Relaxed structures: KTa0.5Nb0.5O3/Y0.5Bi0.5Al0.25Sc0.75O3 on GdScO3(001)

Each layer is strained to the substrate's lattice, and an alloy is one ordered cell. In a superlattice, the layers' middles were held while the interfaces relaxed.

Bulk Y0.5Bi0.5Al0.25Sc0.75O3, strained in its (001) plane, started from a⁻a⁻c⁺ tilts (Y0.5Bi0.5Al0.25Sc0.75O3), relaxed in r2SCAN:
{"group": "P-1", "cell": {"a": 5.601, "b": 5.601, "c": 7.804, "alpha": 90.01, "beta": 90.13, "gamma": 90.0}, "sites": [["Al", "1a", 0, 0, 0], ["Bi", "2i", 0.012, 0.5423, 0.7581], ["O", "2i", 0.1133, 0.0259, 0.2354], ["O", "2i", 0.1933, 0.2835, 0.9459], ["O", "2i", 0.1992, 0.3007, 0.564], ["O", "2i", 0.2911, 0.811, 0.9442], ["O", "2i", 0.3171, 0.8156, 0.5554], ["O", "2i", 0.3914, 0.5511, 0.2478], ["Sc", "1b", 0, 0, 0.5], ["Sc", "1e", 0.5, 0.5, 0], ["Sc", "1h", 0.5, 0.5, 0.5], ["Y", "2i", 0.4903, 0.0494, 0.7527]]}

Bulk Y0.5Bi0.5Al0.25Sc0.75O3, strained in its (001) plane, started from a⁻a⁻c⁻ tilts (Y0.5Bi0.5Al0.25Sc0.75O3), relaxed in r2SCAN:
{"group": "P-1", "cell": {"a": 5.601, "b": 5.601, "c": 7.805, "alpha": 90.0, "beta": 90.13, "gamma": 90.0}, "sites": [["Al", "1a", 0, 0, 0], ["Bi", "2i", 0.012, 0.5422, 0.7581], ["O", "2i", 0.1133, 0.0259, 0.2354], ["O", "2i", 0.1931, 0.2836, 0.9459], ["O", "2i", 0.1992, 0.3007, 0.564], ["O", "2i", 0.2912, 0.8111, 0.9442], ["O", "2i", 0.3171, 0.8157, 0.5554], ["O", "2i", 0.3914, 0.5511, 0.2478], ["Sc", "1b", 0, 0, 0.5], ["Sc", "1e", 0.5, 0.5, 0], ["Sc", "1h", 0.5, 0.5, 0.5], ["Y", "2i", 0.4903, 0.0494, 0.7527]]}

A superlattice of the two layers (3 Al, 6 Bi, 11 K, 5 Nb, 72 O, 10 Sc, 6 Ta and 7 Y atoms), relaxed in r2SCAN:
120
Lattice="5.601 0 0 0 5.601 0 -0.055 -0.0026 47.3943" pbc="T T T"
Ta 5.515 0.018 0.045
Sc 2.821 2.856 0.039
O 3.939 1.06 0.088
O 4.579 3.907 0.098
O 0.125 0.014 1.973
K 0.009 2.748 2.098
O 2.696 2.82 2.09
K 2.793 5.56 2.084
O 4.205 1.397 4
Ta 2.818 2.747 3.996
O 4.199 4.216 4.001
O 1.389 1.395 4.073
O 1.386 4.206 4.074
Nb 0.03 5.549 4.061
K 0.002 2.786 6.031
O 2.812 2.806 6.035
K 2.809 5.589 6.03
O 5.583 5.6 6.02
Ta 0 0 8.011
O 1.4 1.4 8.011
O 4.201 1.4 8.011
Nb 2.801 2.8 8.011
O 1.4 4.201 8.011
O 4.201 4.201 8.011
O 0 0 10.011
K 2.801 0 10.014
K 0 2.801 10.014
O 2.801 2.801 10.017
Nb 0 0 12.016
O 1.401 1.401 12.017
O 4.201 1.4 12.016
Ta 2.801 2.801 12.016
O 1.401 4.201 12.017
O 4.201 4.2 12.016
O 0 0 14.022
K 2.801 0 14.019
K 0 2.8 14.019
O 2.801 2.8 14.016
Ta -0.013 -0.001 16.049
O 1.409 1.39 15.999
Nb 2.774 2.801 15.999
O 1.404 4.189 15.999
O 4.205 1.398 16.053
O 4.201 4.189 16.051
K 2.788 0.006 18.005
K -0.008 2.791 18.001
O 2.701 2.785 18.041
O 0.079 5.582 18.026
O 4.131 1.288 19.906
O 4.303 4.092 19.922
Ta 2.817 2.887 20.01
Nb 5.556 0.065 20.104
O 1.4 1.373 20.224
O 1.541 4.299 20.271
O 3.068 2.596 21.914
O 5.199 5.585 22.009
K 0.032 2.918 22.074
Y 2.828 0.32 22.251
O 1.724 4.569 23.59
O 1.314 1.451 23.673
Al 0.133 0.006 24.018
Sc 2.778 2.834 23.956
O 4.056 1.066 24.208
O 4.532 4.089 24.367
Bi 5.556 2.675 25.823
Y 2.874 5.38 25.815
O 0.632 0.091 25.851
O 2.214 3.134 25.902
O 3.829 1.055 27.374
O 4.515 3.912 27.37
Sc 0.001 0.031 27.866
Sc 2.807 2.818 27.876
O 1.132 1.686 28.379
O 1.755 4.554 28.352
O 3.402 2.515 29.844
Y 2.72 0.283 29.862
Bi 0.069 3.062 29.879
O 4.943 5.454 29.94
O 1.611 4.541 31.35
O 1.062 1.587 31.363
Al -0.021 -0.001 31.786
Sc 2.78 2.799 31.786
O 3.949 1.058 32.221
O 4.497 4.012 32.208
O 0.61 0.144 33.623
Bi 5.509 2.563 33.673
O 2.167 3.086 33.72
Y 2.83 5.323 33.716
O 4.457 3.916 35.188
O 3.797 1.031 35.255
Sc -0.029 -0.001 35.688
Sc 2.771 2.799 35.688
O 1.746 4.567 36.12
O 1.085 1.683 36.187
Y 2.713 0.275 37.66
O 3.375 2.513 37.656
Bi 0.033 3.036 37.702
O 4.933 5.454 37.753
O 1.589 4.536 39.134
O 1.049 1.582 39.15
Al -0.039 0.002 39.563
Sc 2.753 2.8 39.571
O 3.93 1.062 40.006
O 4.469 4.018 40.003
O 0.596 0.131 41.375
Bi 5.474 2.573 41.443
O 2.144 3.095 41.493
Y 2.813 5.328 41.492
O 3.797 1.046 43.013
O 4.466 3.896 42.975
Sc -0.014 0.008 43.386
Sc 2.729 2.81 43.45
O 1.751 4.589 43.855
O 1.101 1.652 43.953
Y 2.675 0.33 45.4
O 3.317 2.563 45.409
Bi 5.523 3.06 45.445
O 4.94 5.429 45.404
O 1.555 4.502 46.929
O 1.092 1.539 46.96
